Relaxed crystal structures

Zr4CoCu (P4/mcc), relaxed in r2SCAN:
{"group": "P4/mcc", "cell": {"a": 6.472, "c": 5.36}, "sites": [["Zr", "8m", 0.1564, 0.3257, 0], ["Co", "2a", 0, 0, 0.25], ["Cu", "2c", 0.5, 0.5, 0.25]]}

Zr4CoCu (I422), relaxed in r2SCAN:
{"group": "I422", "cell": {"a": 6.495, "c": 5.301}, "sites": [["Zr", "8j", 0.1646, 0.6646, 0.25], ["Co", "2a", 0, 0, 0], ["Cu", "2b", 0, 0, 0.5]]}

Zr2TcRu (Fm-3m), relaxed in r2SCAN:
{"group": "Fm-3m", "cell": {"a": 6.531}, "sites": [["Zr", "8c", 0.25, 0.25, 0.25], ["Tc", "4a", 0, 0, 0], ["Ru", "4b", 0.5, 0.5, 0.5]]}
